Relaxed point defects in CsZn4Ga3Al2Se9Te3 (P1)

Each is one defect in a periodic cell, named by the atoms that it adds and removes. Nearby atoms may have rearranged, and its site needn't be the most stable one. Unless it was free, the lattice is the bulk crystal's, which may come from another functional.

Al in place of one Se atom (Al7Cs3Ga9Se26Te9Zn12, charge -3), loosely relaxed in r2SCAN+rVV10:
66
Lattice="-6.2228 3.6155 -7.6853 -5.4172 4.8501 7.6884 8.8761 12.0902 -7.6797" pbc="T T T"
Zn 0.207 17.425 -10.204
Se 2.558 13.767 -10.108
Se -0.938 15.271 -9.614
Al 4.299 12.469 -9.235
Se -1.828 8.893 -8.854
Se 3.513 10.4 -8.343
Ga -2.633 16.1 -8.152
Ga -0.085 7.498 -8.008
Cs 0.004 12.118 -7.848
Zn -3.569 9.246 -7.175
Te 5.431 13.529 -7.075
Te -3.472 13.782 -7.051
Te 1.676 15.271 -6.667
Te -1.254 17.753 -6.566
Te -4.541 6.902 -6.529
Te 0.928 8.888 -5.981
Se 6.331 10.222 -5.317
Ga 3.471 14.104 -5.312
Ga -2.637 5.704 -5.247
Se -2.723 10.457 -5.224
Ga -5.449 14.085 -5.23
Se 2.546 11.934 -4.86
Al -0.161 15.914 -4.901
Se -6.401 11.917 -4.818
Se -3.52 3.558 -4.742
Al 2.616 7.261 -4.709
Al -6.279 7.157 -4.576
Ga -3.417 17.005 -4.526
Se -7.054 4.948 -4.357
Ga -1.042 9.055 -4.255
Se -1 13.743 -4.288
Se 1.717 5.149 -4.186
Zn 4.399 10.656 -3.927
Zn -4.66 10.668 -3.65
Se 4.446 15.231 -3.44
Se -1.846 6.966 -3.34
Zn 0.868 12.517 -3.184
Se -4.805 15.168 -3.237
Zn -8.044 12.446 -3.083
Zn -5.293 3.846 -3.025
Se 0.799 17.035 -2.994
Se 3.49 8.518 -2.898
Se -5.536 8.504 -2.746
Zn -2.764 13.985 -2.591
Zn 0.065 5.605 -2.458
Se -9.096 10.332 -2.332
Se -0.164 10.297 -2.346
Se -0.815 3.417 -1.734
Se -3.632 11.794 -1.73
Al 1.629 8.959 -1.458
Al -7.563 8.811 -1.291
Se 1.736 13.764 -1.299
Se -4.386 5.207 -1.194
Al -8.168 6.529 -0.526
Se 0.79 6.928 -0.529
Ga -2.733 3.783 -0.315
Cs -2.774 8.383 -0.02
Zn -0.005 14.053 0.421
Zn -6.201 5.611 0.46
Te -6.184 10.053 0.662
Te -1.09 11.67 1.065
Te -1.724 5.111 1.762
Se -5.252 6.724 2.436
Ga -3.685 5.319 3.505
Zn -7.134 7.15 3.956
Cs -5.472 4.973 7.418

Al in place of one Se atom (Al7Cs3Ga9Se26Te9Zn12, charge +2, atomic moments summing to 0.5 μB), relaxed in r2SCAN+rVV10:
66
Lattice="-6.2228 3.6155 -7.6853 -5.4172 4.8501 7.6884 8.8761 12.0902 -7.6797" pbc="T T T"
Ga 1.678 12.589 -11.977
Zn -0.503 17.33 -10.652
Se 2.552 13.79 -10.005
Se -0.949 15.396 -9.42
Al 4.344 12.431 -9.15
Se -1.783 8.873 -8.916
Se 3.496 10.444 -8.226
Ga -0.073 7.484 -8.029
Ga -2.857 15.918 -7.999
Cs -0.031 11.985 -7.77
Zn -3.557 9.21 -7.263
Te -3.483 13.574 -7.061
Te 5.474 13.59 -7.01
Te 1.558 15.252 -6.682
Te -4.594 6.833 -6.632
Te 0.926 8.811 -5.973
Te -1.752 17.285 -6.009
Ga 3.42 14.052 -5.374
Ga -2.702 5.659 -5.296
Se -2.656 10.404 -5.328
Se 6.292 10.45 -5.266
Ga -5.406 14.131 -5.307
Se -3.64 3.477 -4.906
Se 2.549 11.925 -4.787
Se -6.344 11.985 -4.808
Al 2.661 7.252 -4.724
Al -6.21 7.428 -4.716
Al -0.095 15.684 -4.684
Se 1.73 5.13 -4.275
Ga -1.05 8.98 -4.277
Se -0.983 13.559 -4.203
Zn 4.343 10.658 -3.759
Zn -4.443 10.932 -3.757
Se -7.073 5.36 -3.748
Se 4.174 15.42 -3.464
Se -1.882 6.877 -3.402
Se -4.559 15.355 -3.403
Zn 0.847 12.382 -3.066
Zn -8.049 12.493 -3.132
Zn -5.118 3.717 -3.019
Se 3.546 8.489 -2.877
Se -5.354 8.646 -2.851
Se 0.823 16.999 -2.901
Zn 0.061 5.545 -2.555
Zn -2.649 14.019 -2.492
Se -9.207 10.321 -2.386
Se -0.179 10.194 -2.338
Se -0.83 3.343 -1.82
Se -3.576 11.863 -1.712
Al -7.395 9.074 -1.573
Al -6.944 6.544 -1.54
Al 1.604 8.836 -1.499
Se -4.335 5.175 -1.23
Se 1.741 13.741 -1.245
Se 0.771 6.807 -0.595
Ga -2.613 3.782 -0.315
Cs -2.672 8.518 -0.078
Cs 3.473 16.892 -0.112
Zn -6.092 5.379 0.545
Zn 0.005 14.098 0.456
Te -6.231 9.977 0.601
Te -1.018 11.751 1.052
Te -1.754 5.259 1.702
Se -5.385 6.797 2.333
Ga -3.748 5.413 3.377
Zn -7.272 7.12 3.923

Al in place of one Se atom (Al7Cs3Ga9Se26Te9Zn12, charge -2, atomic moments summing to 0.3 μB), relaxed in r2SCAN+rVV10:
66
Lattice="-6.2228 3.6155 -7.6853 -5.4172 4.8501 7.6884 8.8761 12.0902 -7.6797" pbc="T T T"
Ga 1.587 12.775 -11.711
Zn 0.032 17.628 -10.254
Al 2.422 14.078 -9.821
Se -0.852 15.429 -9.523
Al 4.169 12.457 -9.13
Se -1.733 8.86 -8.964
Se 3.491 10.307 -8.284
Ga -2.692 15.946 -8.025
Cs 0.028 12.009 -7.81
Cs -2.743 20.469 -7.683
Zn -3.507 9.187 -7.3
Te -3.447 13.564 -7.128
Te 5.504 13.613 -7.027
Te -4.551 6.864 -6.667
Te 1.635 15.351 -6.669
Te 0.965 8.782 -6.013
Te -1.837 17.256 -5.918
Se 6.199 10.363 -5.457
Ga 3.529 14.128 -5.37
Ga -2.699 5.607 -5.328
Se -2.647 10.384 -5.342
Ga -5.379 14.056 -5.34
Se -6.351 11.913 -4.861
Se 2.57 11.989 -4.868
Al -6.283 7.328 -4.762
Se -3.689 3.552 -4.725
Al 2.7 7.214 -4.732
Al -0.059 15.763 -4.681
Se -7.136 5.23 -4.256
Ga -1.018 8.962 -4.319
Se -0.933 13.586 -4.259
Se 1.768 5.098 -4.225
Zn 4.426 10.789 -3.863
Zn -4.537 10.744 -3.771
Se -4.596 15.286 -3.486
Se -1.84 6.877 -3.444
Se 4.305 15.354 -3.417
Zn -8.016 12.372 -3.124
Zn 0.906 12.421 -3.137
Se 3.579 8.55 -2.96
Zn -5.414 4.009 -2.93
Se -5.362 8.546 -2.922
Se 0.82 16.963 -2.812
Zn -2.673 14.025 -2.601
Zn 0.036 5.49 -2.544
Se -9.076 10.198 -2.358
Se -0.126 10.194 -2.4
Se -3.572 11.826 -1.819
Se -0.921 3.376 -1.748
Al 1.66 8.84 -1.552
Al -7.295 8.831 -1.523
Se 1.777 13.676 -1.264
Se -4.376 5.463 -1.196
Se -8.13 6.826 -0.599
Se 0.823 6.816 -0.639
Ga -5.443 12.3 -0.4
Ga -2.828 3.868 -0.348
Cs -2.676 8.49 -0.12
Zn -6.197 5.622 0.424
Zn -0.035 13.974 0.356
Te -6.161 9.977 0.579
Te -1.041 11.626 1.019
Te -1.795 5.269 1.678
Se -5.429 6.804 2.434
Ga -3.773 5.372 3.393
Zn -7.348 7.088 4.002

Al in place of one Te atom (Al7Cs3Ga9Se27Te8Zn12, charge +1), relaxed in r2SCAN+rVV10:
66
Lattice="-6.2228 3.6155 -7.6853 -5.4172 4.8501 7.6884 8.8761 12.0902 -7.6797" pbc="T T T"
Ga 1.617 12.604 -11.974
Zn 0.02 17.871 -10.168
Se 2.446 13.802 -9.996
Se -0.889 15.646 -9.488
Al 4.235 12.444 -9.169
Se -1.666 8.666 -9.025
Se 3.423 10.419 -8.254
Ga -2.793 16.002 -8.077
Cs 0.011 11.969 -7.725
Zn -3.4 9.098 -7.365
Te -3.439 13.633 -7.165
Te 5.405 13.615 -7.082
Te 1.606 15.425 -6.651
Te -4.343 6.73 -6.626
Te 0.666 8.362 -6.264
Te -1.807 17.306 -5.986
Se -2.578 10.383 -5.452
Ga -5.382 14.131 -5.397
Se 6.261 10.445 -5.336
Ga 3.472 14.179 -5.349
Ga -2.56 5.503 -5.133
Se -6.302 11.958 -4.985
Al 2.624 7.361 -4.883
Se 2.551 12.028 -4.843
Se -3.77 3.463 -4.731
Al -6.143 7.207 -4.742
Al -0.126 15.712 -4.702
Ga -1.042 8.911 -4.358
Se -7.2 5.18 -4.177
Se 1.72 5.168 -4.231
Se -1.016 13.583 -4.209
Zn -4.439 10.76 -3.912
Zn 4.404 10.877 -3.775
Zn -2.011 2.255 -3.647
Se -4.614 15.331 -3.456
Se 4.308 15.516 -3.478
Se -1.94 6.933 -3.261
Zn -7.92 12.316 -3.227
Zn 0.859 12.441 -3.116
Zn -5.436 3.923 -3.012
Se -5.247 8.569 -3.006
Se 3.555 8.57 -3.047
Se 0.774 16.964 -2.856
Se -0.11 10.174 -2.478
Zn -2.744 13.954 -2.495
Zn -0.036 5.605 -2.425
Se -9.021 10.285 -2.403
Se -3.624 11.724 -1.85
Se -0.89 3.382 -1.789
Al 1.673 8.857 -1.592
Al -7.016 9.197 -1.519
Se 1.731 13.785 -1.278
Se -4.459 5.301 -1.242
Ga -5.782 11.515 -0.656
Se 0.936 6.818 -0.604
Se -8 7.189 -0.58
Ga -2.793 3.847 -0.367
Cs -2.589 8.491 -0.176
Zn -6.299 5.684 0.308
Zn -0.031 14.116 0.396
Te -1.03 11.731 0.96
Te -1.65 5.197 1.617
Al -5.672 9.37 2.166
Se -5.421 6.905 2.347
Ga -3.559 5.438 3.36
Cs -5.395 4.846 7.604

Al in place of one Te atom (Al7Cs3Ga9Se27Te8Zn12, charge +3), loosely relaxed in r2SCAN+rVV10:
66
Lattice="-6.2228 3.6155 -7.6853 -5.4172 4.8501 7.6884 8.8761 12.0902 -7.6797" pbc="T T T"
Ga 1.635 12.601 -11.952
Zn 0.019 17.544 -10.227
Se 2.539 13.825 -10.02
Se -0.894 15.439 -9.431
Al 4.318 12.455 -9.191
Se -2.005 8.464 -8.717
Se 3.487 10.443 -8.269
Ga -2.783 15.969 -8.039
Al -3.011 6.456 -7.776
Cs 0.043 12.125 -7.76
Zn -3.57 9.813 -7.329
Te -3.495 13.613 -7.11
Te 5.444 13.576 -7.057
Te 1.656 15.331 -6.633
Te 0.968 8.888 -5.989
Te -1.798 17.29 -5.966
Ga -3.052 5.77 -5.373
Se 6.252 10.416 -5.292
Se -2.674 10.45 -5.27
Ga 3.478 14.05 -5.335
Ga -5.386 14.176 -5.346
Se -3.639 3.525 -4.858
Se -6.345 12.004 -4.891
Se 2.561 11.926 -4.795
Al 2.704 7.285 -4.706
Al -0.062 15.735 -4.703
Al -6.64 7.241 -4.382
Se -7.111 5.012 -4.278
Se 1.723 5.158 -4.271
Ga -1.035 8.97 -4.309
Se -0.968 13.601 -4.247
Zn -4.601 10.819 -3.76
Zn 4.389 10.74 -3.724
Se -1.945 6.882 -3.529
Se -4.618 15.337 -3.385
Se 4.299 15.272 -3.371
Zn -8.074 12.415 -3.299
Zn 0.866 12.446 -3.105
Zn -5.258 3.87 -3.041
Se -5.253 8.486 -2.964
Se 0.837 17.034 -2.898
Se 3.545 8.508 -2.845
Zn -0.04 5.502 -2.631
Zn -2.636 14.071 -2.558
Se -0.218 10.24 -2.396
Se -8.948 10.187 -2.245
Se -3.564 11.847 -1.828
Se -0.81 3.369 -1.717
Al -7.132 8.734 -1.494
Al 1.568 8.921 -1.545
Se -4.384 5.271 -1.239
Se 1.74 13.744 -1.249
Se 0.65 6.867 -0.683
Se -8.063 6.774 -0.623
Ga -2.752 3.796 -0.354
Ga -5.249 12.247 -0.255
Cs -2.657 8.466 -0.11
Cs 3.467 16.879 -0.068
Zn -6.166 5.542 0.423
Zn -0.012 14.095 0.428
Te -6.119 9.904 0.663
Te -1.05 11.738 1.026
Te -1.741 5.205 1.753
Se -5.348 6.816 2.396
Ga -3.906 5.202 3.296
Zn -7.25 7.166 3.982

Al in place of one Te atom (Al7Cs3Ga9Se27Te8Zn12, charge +5), relaxed in r2SCAN+rVV10:
66
Lattice="-6.2228 3.6155 -7.6853 -5.4172 4.8501 7.6884 8.8761 12.0902 -7.6797" pbc="T T T"
Ga 1.574 12.552 -12.018
Zn 3.325 15.674 -11.015
Zn 0.032 17.503 -10.223
Se 2.474 13.684 -10.021
Se -0.94 15.423 -9.468
Al 4.353 12.424 -9.213
Se -1.602 8.805 -9.123
Se 3.508 10.48 -8.205
Ga -2.802 15.986 -8.077
Ga 0.013 7.459 -7.982
Cs -0.001 12.042 -7.815
Zn -3.315 9.049 -7.568
Te -3.422 13.596 -7.092
Te 5.397 13.818 -7.134
Te 1.537 15.319 -6.727
Te -4.782 6.992 -6.413
Te -1.83 17.282 -5.984
Te 0.9 8.854 -5.948
Al -5.177 9.668 -5.62
Ga -2.656 5.639 -5.359
Ga 3.357 14.107 -5.389
Ga -5.327 14.161 -5.416
Se -2.769 10.363 -5.345
Se 6.203 10.423 -5.304
Se -3.678 3.512 -4.949
Se 2.521 11.946 -4.861
Se -6.259 11.856 -4.814
Al 2.665 7.277 -4.681
Al -0.139 15.675 -4.744
Se -7.214 5.079 -4.317
Se 1.723 5.135 -4.247
Ga -1.032 8.953 -4.22
Se -1.007 13.538 -4.227
Zn 4.317 10.748 -3.753
Al -5.453 6.505 -3.739
Zn -4.281 11.276 -3.527
Se 4.317 15.248 -3.464
Se -1.916 6.859 -3.405
Se -4.6 15.276 -3.426
Se -5.64 8.816 -3.202
Zn -8.161 12.339 -3.147
Zn 0.871 12.421 -3.112
Se 0.837 16.982 -2.968
Se 3.501 8.512 -2.837
Zn -0.014 5.468 -2.607
Zn -2.586 14.124 -2.497
Se -9.265 10.261 -2.354
Se -0.222 10.179 -2.302
Se -0.958 3.352 -1.878
Al -7.48 8.901 -1.554
Se -4.73 5.37 -1.522
Se -3.382 11.918 -1.527
Al 1.594 8.877 -1.445
Se 1.711 13.742 -1.27
Ga -3.102 3.715 -1.047
Se -8.208 6.854 -0.684
Se 0.818 6.666 -0.477
Cs 3.343 16.868 -0.053
Cs -2.723 8.413 -0.037
Zn -6.442 5.587 0.422
Zn -0.013 14.06 0.429
Te -6.236 9.969 0.531
Te -1.056 11.685 1.077
Se -5.346 6.817 2.23
Ga -4.204 5.373 3.655
Zn -7.315 7.069 3.777

Al in place of one Te atom (Al7Cs3Ga9Se27Te8Zn12, charge -1), relaxed in r2SCAN+rVV10:
66
Lattice="-6.2228 3.6155 -7.6853 -5.4172 4.8501 7.6884 8.8761 12.0902 -7.6797" pbc="T T T"
Ga 1.649 12.584 -11.989
Zn -0.004 17.605 -10.283
Se 2.497 13.783 -10.025
Se -0.924 15.449 -9.492
Al 4.317 12.454 -9.212
Se -1.679 8.836 -8.933
Se 3.502 10.427 -8.306
Ga -2.776 15.933 -8.046
Cs -0.016 12.023 -7.775
Zn -3.451 9.159 -7.283
Te -3.469 13.604 -7.068
Te 5.443 13.604 -7.109
Te 1.639 15.332 -6.669
Te -4.444 6.809 -6.621
Te 0.969 8.864 -5.961
Te -1.775 17.286 -5.993
Se -2.638 10.388 -5.31
Se 6.253 10.4 -5.325
Ga -5.424 14.094 -5.316
Ga 3.512 14.134 -5.341
Ga -2.496 5.56 -5.201
Al -6.202 7.209 -4.755
Se -6.35 11.955 -4.828
Se 2.579 11.991 -4.844
Se -3.682 3.495 -4.742
Al 2.649 7.273 -4.711
Al -0.044 15.717 -4.716
Se -7.162 5.095 -4.269
Se 1.731 5.139 -4.255
Ga -1.021 8.959 -4.268
Se -0.93 13.584 -4.243
Zn 4.352 10.732 -3.767
Zn -4.526 10.744 -3.741
Se 4.332 15.405 -3.476
Se -4.572 15.334 -3.428
Se -1.886 6.933 -3.271
Zn -5.368 3.911 -3.069
Zn -8.037 12.408 -3.086
Zn 0.9 12.397 -3.097
Se -5.347 8.499 -2.949
Se 3.582 8.518 -2.889
Se 0.844 17.003 -2.906
Zn -2.65 13.979 -2.566
Zn 0.051 5.569 -2.525
Se -9.041 10.174 -2.421
Se -0.118 10.213 -2.341
Se -0.85 3.374 -1.796
Se -3.543 11.853 -1.805
Al -7.237 8.793 -1.472
Al 1.646 8.835 -1.5
Se -4.458 5.254 -1.253
Se 1.767 13.744 -1.253
Se -8.15 6.743 -0.661
Se 0.857 6.809 -0.575
Ga -2.735 3.858 -0.391
Ga -5.416 12.154 -0.272
Cs -11.543 8.467 -0.104
Cs -2.768 8.509 -0.081
Zn -6.24 5.603 0.396
Zn -0.018 14.056 0.405
Al -6.508 10.143 0.542
Te -1.051 11.716 1.045
Te -1.714 5.188 1.645
Se -5.376 6.885 2.291
Ga -3.716 5.428 3.315
Zn -7.247 7.16 3.918

Al in place of one Te atom (Al7Cs3Ga9Se27Te8Zn12, charge -3), loosely relaxed in r2SCAN+rVV10:
66
Lattice="-6.2228 3.6155 -7.6853 -5.4172 4.8501 7.6884 8.8761 12.0902 -7.6797" pbc="T T T"
Ga 1.695 12.708 -11.894
Se 0.876 10.729 -10.954
Zn 0.006 17.629 -10.26
Se 2.635 13.94 -9.988
Se -0.887 15.45 -9.476
Se -1.792 8.742 -9.137
Al 4.387 12.57 -9.099
Se 3.594 10.501 -8.221
Ga -2.785 15.867 -8.049
Cs -0.029 12.117 -7.752
Zn -3.503 9.133 -7.394
Te -3.524 13.578 -7.124
Te 5.509 13.863 -7.073
Te -4.543 6.846 -6.626
Te 1.655 15.363 -6.616
Te 0.949 8.787 -6.115
Te -1.794 17.268 -5.986
Ga -2.648 5.644 -5.391
Se -2.701 10.372 -5.411
Se 6.294 10.465 -5.328
Ga 3.563 14.153 -5.31
Ga -5.489 13.697 -4.893
Se -3.63 3.534 -4.847
Al 2.717 7.213 -4.833
Se 2.581 12.002 -4.843
Al -6.267 7.28 -4.654
Al -0.049 15.754 -4.683
Ga -1.034 8.975 -4.402
Se 1.82 5.081 -4.321
Se -7.097 5.089 -4.181
Se -0.973 13.635 -4.182
Zn -4.724 10.635 -3.907
Zn 4.394 10.772 -3.782
Se -1.792 6.872 -3.49
Se 4.296 15.354 -3.379
Zn -8.1 12.089 -3.241
Zn 0.896 12.436 -3.109
Zn -5.225 4.022 -3.044
Se 3.547 8.53 -3.01
Se 0.84 17.049 -2.878
Se -5.261 8.471 -2.777
Zn 0.125 5.476 -2.642
Se -0.139 10.19 -2.46
Zn -2.701 14.163 -2.506
Se -9.169 10.102 -2.226
Se -3.675 11.894 -2.005
Se -0.871 3.421 -1.818
Al 1.663 8.857 -1.562
Al -7.287 8.818 -1.523
Se -4.41 5.365 -1.235
Se 1.766 13.719 -1.231
Se 0.84 6.793 -0.714
Se -8.12 6.798 -0.605
Ga -5.485 12.271 -0.483
Ga -2.48 4.332 -0.186
Cs -2.672 8.468 -0.187
Zn -6.174 5.647 0.425
Zn 0.007 13.988 0.479
Te -6.113 9.956 0.575
Te -0.954 11.633 1.045
Al -1.59 5.274 1.941
Se -5.393 6.808 2.404
Se -0.59 7.505 2.537
Ga -3.614 5.335 3.278
Zn -7.242 7.189 3.924
Cs -5.425 4.846 7.618

Al in place of one Te atom (Al7Cs3Ga9Se27Te8Zn12, charge +2, atomic moments summing to 0.5 μB), loosely relaxed in r2SCAN+rVV10:
66
Lattice="-6.2228 3.6155 -7.6853 -5.4172 4.8501 7.6884 8.8761 12.0902 -7.6797" pbc="T T T"
Ga 1.63 12.592 -11.947
Zn 0.029 17.575 -10.174
Se 2.513 13.791 -10.001
Se -0.903 15.44 -9.411
Al 4.332 12.47 -9.19
Se -1.989 8.442 -8.728
Se 3.5 10.451 -8.279
Ga -2.79 15.972 -8.029
Al -2.977 6.422 -7.733
Cs 0.043 12.128 -7.746
Zn -3.576 9.761 -7.361
Te -3.513 13.615 -7.11
Te 5.457 13.591 -7.06
Te 1.664 15.331 -6.628
Te 0.959 8.877 -5.988
Te -1.801 17.294 -5.962
Se 6.24 10.401 -5.288
Se -2.695 10.451 -5.301
Ga -5.412 14.148 -5.338
Ga 3.5 14.064 -5.321
Ga -3.665 6.066 -5.212
Se -3.663 3.644 -4.875
Se -6.348 11.975 -4.881
Se 2.569 11.936 -4.797
Al 2.694 7.28 -4.711
Al -0.048 15.755 -4.703
Al -6.11 7.077 -4.589
Se 1.722 5.153 -4.283
Ga -1.067 8.967 -4.318
Se -7.156 5.024 -4.191
Se -0.96 13.622 -4.245
Zn 4.389 10.748 -3.708
Zn -4.6 10.784 -3.738
Se -1.982 6.906 -3.563
Se -4.625 15.325 -3.39
Se 4.314 15.286 -3.366
Zn -5.307 3.831 -3.066
Zn 0.873 12.453 -3.109
Se -5.245 8.527 -2.883
Se 3.548 8.506 -2.853
Se 0.835 17.1 -2.928
Zn -0.09 5.514 -2.692
Zn -2.641 14.069 -2.557
Se -0.207 10.249 -2.416
Se -8.962 10.176 -2.249
Se -0.803 3.371 -1.756
Se -3.542 11.854 -1.831
Al 1.567 8.918 -1.557
Al -7.144 8.723 -1.503
Se -4.387 5.232 -1.248
Se 1.738 13.755 -1.246
Se 0.655 6.86 -0.727
Se -8.068 6.782 -0.567
Ga -2.705 3.824 -0.343
Ga -5.239 12.189 -0.246
Cs -2.686 8.401 -0.112
Cs 3.462 16.905 -0.046
Zn -6.145 5.551 0.421
Zn -0.021 14.082 0.429
Te -6.196 9.915 0.687
Te -1.059 11.724 1.02
Te -1.597 5.085 1.773
Se -5.273 6.777 2.391
Ga -3.773 5.18 3.29
Zn -7.245 7.25 3.91
Zn -1.872 8.764 4.392

Al in place of one Te atom (Al7Cs3Ga9Se27Te8Zn12, charge +4, atomic moments summing to 0.5 μB), relaxed in r2SCAN+rVV10:
66
Lattice="-6.2228 3.6155 -7.6853 -5.4172 4.8501 7.6884 8.8761 12.0902 -7.6797" pbc="T T T"
Ga 1.577 12.559 -12.018
Zn 3.346 15.698 -10.989
Zn 0.052 17.511 -10.184
Se 2.475 13.692 -10.022
Se -0.934 15.417 -9.473
Al 4.352 12.428 -9.214
Se -1.672 8.841 -9.049
Se 3.502 10.481 -8.222
Ga -2.81 15.954 -8.083
Ga -0.018 7.479 -7.992
Cs -0.025 12.052 -7.807
Zn -3.445 9.033 -7.515
Te -3.482 13.595 -7.105
Te 5.427 13.804 -7.14
Te 1.554 15.324 -6.719
Te -4.723 6.876 -6.434
Te -1.836 17.258 -5.993
Te 0.864 8.862 -5.947
Al -5.455 9.584 -5.583
Ga -2.649 5.577 -5.413
Ga 3.392 14.122 -5.391
Ga -5.376 14.185 -5.402
Se -2.883 10.321 -5.349
Se 6.223 10.438 -5.323
Se -3.649 3.454 -4.901
Se 2.537 11.963 -4.876
Se -6.32 11.944 -4.803
Al 2.645 7.285 -4.705
Al -0.134 15.671 -4.743
Se -7.185 5.124 -4.273
Se 1.723 5.136 -4.274
Ga -1.113 8.962 -4.253
Se -1.012 13.536 -4.243
Al -5.387 6.558 -3.779
Zn 4.331 10.757 -3.775
Zn -4.358 11.252 -3.562
Se -1.946 6.835 -3.453
Se 4.347 15.26 -3.461
Se -4.611 15.303 -3.423
Zn -8.145 12.399 -3.131
Zn 0.864 12.406 -3.131
Se -5.466 8.789 -2.975
Se 0.842 16.959 -2.953
Se 3.515 8.533 -2.881
Zn -0.004 5.522 -2.626
Zn -2.604 14.117 -2.515
Se -9.175 10.246 -2.359
Se -0.232 10.186 -2.348
Se -0.911 3.371 -1.865
Se -3.43 11.936 -1.571
Se -4.691 5.355 -1.508
Al -7.405 8.862 -1.522
Al 1.585 8.861 -1.505
Se 1.716 13.727 -1.283
Ga -3.052 3.726 -1.028
Se 0.783 6.729 -0.584
Se -8.214 6.847 -0.631
Cs -2.67 8.383 -0.044
Cs 3.368 16.867 -0.045
Zn -6.405 5.59 0.418
Zn -0.011 14.067 0.415
Te -6.169 9.959 0.546
Te -1.077 11.714 1.044
Se -5.32 6.807 2.248
Ga -4.135 5.386 3.663
Zn -7.273 7.053 3.826

Al in place of one Te atom (Al7Cs3Ga9Se27Te8Zn12, charge -2, atomic moments summing to 0.6 μB), relaxed in r2SCAN+rVV10:
66
Lattice="-6.2228 3.6155 -7.6853 -5.4172 4.8501 7.6884 8.8761 12.0902 -7.6797" pbc="T T T"
Ga 1.658 12.61 -11.951
Zn 0.008 17.668 -10.256
Se 2.567 13.853 -10.035
Se -0.907 15.471 -9.477
Se -1.762 8.803 -9.064
Al 4.372 12.562 -9.123
Se 3.552 10.482 -8.275
Ga -2.782 15.901 -8.035
Cs 0.02 12.073 -7.814
Zn -3.5 9.131 -7.345
Te -3.503 13.552 -7.126
Te 5.505 13.845 -7.09
Te -4.535 6.841 -6.613
Te 1.658 15.354 -6.622
Te 0.946 8.796 -6.07
Te -1.782 17.27 -5.982
Ga -2.662 5.622 -5.361
Se -2.687 10.366 -5.368
Se 6.271 10.42 -5.333
Ga -5.503 13.837 -5.252
Ga 3.581 14.172 -5.317
Se -6.648 11.382 -5.036
Se 2.6 12.012 -4.857
Se -3.648 3.51 -4.836
Al 2.682 7.215 -4.783
Al -6.245 7.322 -4.652
Al -0.038 15.732 -4.688
Ga -1.036 8.961 -4.357
Se 1.823 5.078 -4.281
Se -7.119 5.132 -4.201
Se -0.955 13.601 -4.213
Zn -4.647 10.595 -3.822
Zn 4.381 10.779 -3.776
Se -1.806 6.86 -3.461
Se -4.587 15.378 -3.43
Se 4.342 15.418 -3.426
Zn -5.285 3.992 -3.068
Zn -8.077 12.173 -3.144
Zn 0.911 12.416 -3.13
Se 3.555 8.525 -2.978
Se 0.832 17.034 -2.883
Se -5.257 8.459 -2.743
Zn 0.105 5.469 -2.614
Zn -2.681 14.079 -2.547
Se -0.137 10.189 -2.426
Se -9.133 10.15 -2.221
Se -3.661 11.872 -1.937
Se -0.87 3.405 -1.811
Al 1.637 8.819 -1.564
Al -7.288 8.825 -1.497
Se -4.441 5.304 -1.241
Se 1.76 13.712 -1.248
Se 0.824 6.779 -0.669
Se -8.129 6.807 -0.586
Ga -5.488 12.274 -0.434
Ga -2.479 4.327 -0.188
Cs -2.714 8.398 -0.136
Zn -6.183 5.639 0.43
Zn -0.006 14.023 0.434
Te -6.119 9.96 0.603
Te -1.035 11.648 0.997
Al -1.538 5.354 1.919
Se -5.408 6.828 2.395
Ga -3.577 5.439 3.259
Zn -7.25 7.181 3.933
Cs -5.416 4.844 7.607

Al in place of one Cs atom (Al7Cs2Ga9Se27Te9Zn12, charge +2), loosely relaxed in r2SCAN+rVV10:
66
Lattice="-6.2228 3.6155 -7.6853 -5.4172 4.8501 7.6884 8.8761 12.0902 -7.6797" pbc="T T T"
Ga 1.604 12.581 -12
Zn -0.022 17.574 -10.217
Se 2.513 13.807 -10.051
Se -0.916 15.452 -9.437
Al 4.318 12.467 -9.193
Se -1.725 8.897 -8.917
Se 3.485 10.474 -8.247
Ga -0.028 7.511 -8.027
Ga -2.8 15.966 -8.033
Cs 0.006 12.066 -7.766
Zn -3.504 9.262 -7.289
Te -3.468 13.628 -7.069
Te 5.418 13.631 -7.061
Te -4.501 6.863 -6.69
Te 1.633 15.339 -6.634
Te -1.791 17.292 -5.963
Te 0.955 8.805 -5.931
Ga -2.627 5.544 -5.497
Se 6.227 10.42 -5.316
Se -2.634 10.458 -5.34
Ga 3.478 14.115 -5.286
Ga -5.421 14.151 -5.346
Al -6.333 7.224 -4.884
Se -3.576 3.473 -4.829
Se -6.316 11.978 -4.82
Se 2.551 11.98 -4.808
Al 2.698 7.234 -4.66
Al -0.09 15.712 -4.69
Ga -0.978 9.189 -4.251
Se -7.165 5.129 -4.239
Se 1.773 5.101 -4.189
Se -0.97 13.587 -4.198
Zn -4.367 11.123 -3.77
Zn 4.36 10.764 -3.74
Se -1.741 6.841 -3.496
Se -4.605 15.347 -3.408
Se 4.338 15.356 -3.401
Zn -5.385 3.787 -3.248
Zn -7.975 12.435 -3.098
Zn 0.885 12.434 -3.065
Se -5.366 8.59 -3.019
Se 3.557 8.548 -2.864
Se 0.837 16.997 -2.885
Al -3.842 6.879 -2.47
Zn -2.659 14.063 -2.514
Se -8.97 10.193 -2.368
Zn 0.313 5.423 -2.33
Se -0.179 10.252 -2.267
Se -0.829 3.344 -1.766
Se -3.522 11.879 -1.687
Al 1.628 8.875 -1.48
Al -7.293 8.829 -1.393
Se -4.555 5.101 -1.174
Se 1.728 13.76 -1.218
Se -8.132 6.801 -0.598
Se 0.78 6.872 -0.501
Ga -2.602 3.811 -0.279
Cs 3.456 16.877 -0.086
Zn -0.065 14.013 0.456
Te -5.984 9.939 0.604
Zn -6.397 5.672 0.675
Te -1.11 11.654 1.031
Te -1.741 5.343 1.656
Se -5.284 6.853 2.428
Ga -3.703 5.343 3.417
Zn -7.202 7.083 3.956
